Relaxed structures: Sc4IrAg3

One point defect at a time was put into Sc4IrAg3: Sc vacancy (next to 5 Ag, 3 Ir and 6 Sc); Ag vacancy (next to 3 Ag, 3 Ir and 8 Sc). The perfect cell has 32 atoms. Its lattice was held, and the atoms relaxed.

Sc4IrAg3 (R-3m), relaxed in r2SCAN (VASP):
{"group": "R-3m", "cell": {"a": 4.757, "c": 23.324}, "sites": [["Ag", "3b", 0, 0, 0.5], ["Ag", "6c", 0, 0, 0.2463], ["Ir", "3a", 0, 0, 0], ["Sc", "6c", 0, 0, 0.1185], ["Sc", "6c", 0, 0, 0.3696]]}

Sc4IrAg3 (R-3m), relaxed in PBEsol (VASP):
{"group": "R-3m", "cell": {"a": 4.713, "c": 23.056}, "sites": [["Ag", "3b", 0, 0, 0.5], ["Ag", "6c", 0, 0, 0.2462], ["Ir", "3a", 0, 0, 0], ["Sc", "6c", 0, 0, 0.1187], ["Sc", "6c", 0, 0, 0.3699]]}

A neutral Sc vacancy (next to 5 Ag, 3 Ir and 6 Sc) in Sc4IrAg3 (R-3m), 32-atom cell, relaxed in r2SCAN (VASP):
{"group": "R3m", "cell": {"a": 9.514, "c": 23.324}, "sites": [["Ag", "3a", 0, 0, 0.2571], ["Ag", "3a", 0, 0, 0.5047], ["Ag", "3a", 0, 0, 0.7574], ["Ag", "9b", 0.0127, 0.5064, 0.4987], ["Ag", "9b", 0.0155, 0.5077, 0.755], ["Ag", "9b", 0.1684, 0.3368, 0.5777], ["Ir", "3a", 0, 0, 0.0026], ["Ir", "9b", 0.1754, 0.3508, 0.3294], ["Sc", "3a", 0, 0, 0.1229], ["Sc", "3a", 0, 0, 0.6293], ["Sc", "3a", 0, 0, 0.8846], ["Sc", "9b", 0.0031, 0.5016, 0.3685], ["Sc", "9b", 0.0046, 0.5023, 0.8807], ["Sc", "9b", 0.0159, 0.5079, 0.1128], ["Sc", "9b", 0.1723, 0.3445, 0.9678]]}

A neutral Sc vacancy (next to 5 Ag, 3 Ir and 6 Sc) in Sc4IrAg3 (R-3m), 32-atom cell, relaxed in PBEsol (VASP):
{"group": "R3m", "cell": {"a": 9.426, "c": 23.056}, "sites": [["Ag", "3a", 0, 0, 0.0063], ["Ag", "3a", 0, 0, 0.2574], ["Ag", "3a", 0, 0, 0.7693], ["Ag", "9b", 0.016, 0.508, 0.9973], ["Ag", "9b", 0.0185, 0.5093, 0.2543], ["Ag", "9b", 0.1669, 0.3338, 0.0761], ["Ir", "3a", 0, 0, 0.5034], ["Ir", "9b", 0.1742, 0.3484, 0.8294], ["Sc", "3a", 0, 0, 0.1289], ["Sc", "3a", 0, 0, 0.3842], ["Sc", "3a", 0, 0, 0.6249], ["Sc", "9b", 0.0047, 0.5024, 0.8684], ["Sc", "9b", 0.0107, 0.5053, 0.381], ["Sc", "9b", 0.019, 0.5095, 0.6125], ["Sc", "9b", 0.1687, 0.3373, 0.4665]]}

A neutral Ag vacancy (next to 3 Ag, 3 Ir and 8 Sc) in Sc4IrAg3 (R-3m), 32-atom cell, relaxed in r2SCAN (VASP):
{"group": "R3m", "cell": {"a": 9.514, "c": 23.324}, "sites": [["Ag", "3a", 0, 0, 0.5023], ["Ag", "3a", 0, 0, 0.7547], ["Ag", "9b", 0.0001, 0.5, 0.7536], ["Ag", "9b", 0.0065, 0.5032, 0.499], ["Ag", "9b", 0.0075, 0.5037, 0.2451], ["Ir", "3a", 0, 0, 0.0014], ["Ir", "9b", 0.167, 0.3339, 0.3336], ["Sc", "3a", 0, 0, 0.1196], ["Sc", "3a", 0, 0, 0.3608], ["Sc", "3a", 0, 0, 0.6294], ["Sc", "3a", 0, 0, 0.883], ["Sc", "9b", 0, 0.5, 0.3697], ["Sc", "9b", 0.0029, 0.5015, 0.6305], ["Sc", "9b", 0.0053, 0.5027, 0.1185], ["Sc", "9b", 0.0218, 0.5109, 0.8842]]}

A neutral Ag vacancy (next to 3 Ag, 3 Ir and 8 Sc) in Sc4IrAg3 (R-3m), 32-atom cell, relaxed in PBEsol (VASP):
{"group": "R3m", "cell": {"a": 9.426, "c": 23.056}, "sites": [["Ag", "3a", 0, 0, 0.5023], ["Ag", "3a", 0, 0, 0.7549], ["Ag", "9b", 0.0005, 0.5003, 0.7536], ["Ag", "9b", 0.0077, 0.5039, 0.245], ["Ag", "9b", 0.008, 0.504, 0.4988], ["Ir", "3a", 0, 0, 0.0019], ["Ir", "9b", 0.1672, 0.3345, 0.3336], ["Sc", "3a", 0, 0, 0.1203], ["Sc", "3a", 0, 0, 0.3612], ["Sc", "3a", 0, 0, 0.6292], ["Sc", "3a", 0, 0, 0.8832], ["Sc", "9b", 0.0025, 0.5013, 0.6302], ["Sc", "9b", 0.0056, 0.5028, 0.1186], ["Sc", "9b", 0.0219, 0.511, 0.8839], ["Sc", "9b", 0.1667, 0.3334, 0.7032]]}
